Computed properties of In6Bi2SbTe2Se (Cm)

In6Bi2SbTe2Se was built from Y2SbTe (P4/mmm; itself a constructed crystal) by replacing 33.3% of the Te by Se in an ordered pattern, then replacing Y by In, then replacing 66.7% of the Sb by Bi in an ordered pattern.

How was it computed?
r2SCAN: meta-GGA DFT (our DFT code), gave the structure
HSE06: hybrid DFT (our DFT code), relaxed for itself

Computing times, on virtual CPUs of a shared AMD EPYC server
Method | k-points | One run
r2SCAN (our DFT code) | 6×6×4 | 2.1 min on 2 CPUs
HSE06 (our DFT code) | 6×6×4 | 97 s on 12 CPUs
One run is the wall time to compute the 12-atom cell from scratch, at fixed geometry with those k-points, plus any analysis of its bands, orbitals and charges, which differs between methods.

HSE06 tends to make a metal's bands too wide and its moments too large, so a GGA is often nearer to measurement. The density of states is a broadened average over interpolated bands, and can be 20% or more from the value at the Fermi level itself.

Where are the atoms?
{"space_group": "Cm (No. 8)", "abc_angstrom": [13.656, 6.18, 8.707], "angles": [90, 108.09, 90], "sites": [["In", "2a", 0.9922, 0, 0.9855], ["In", "2a", 0.3356, 0, 0.6631], ["In", "2a", 0.669, 0, 0.3488], ["In", "2a", 0.6719, 0, 0.8196], ["In", "2a", 0.9942, 0, 0.5076], ["In", "2a", 0.3374, 0, 0.1742], ["Bi", "2a", 0.8323, 0, 0.1682], ["Bi", "2a", 0.1685, 0, 0.8331], ["Sb", "2a", 0.4997, 0, 0.5028], ["Se", "2a", 0.8327, 0, 0.6642], ["Te", "2a", 0.1663, 0, 0.3353], ["Te", "2a", 0.5003, 0, 0.9974]]}

What does the calculation predict?
Property | Method and value
Formation energy (eV/atom) | r2SCAN gives −0.245, HSE06 gives −0.200
Volume per atom (Å³) | r2SCAN gives 29.11, HSE06 gives 28.88
Density of states within 0.4 eV of E_F (states/eV per atom) | r2SCAN gives 0.36, HSE06 gives 0.32

It has no band gap in r2SCAN. It has none in HSE06 either. GAM in the program VASP has no result, as its relaxation didn't settle in 14 steps.

What is known of its stability?
At 0 K, r2SCAN finds it unstable, with imaginary vibration at the zone centre (down to 42i cm⁻¹).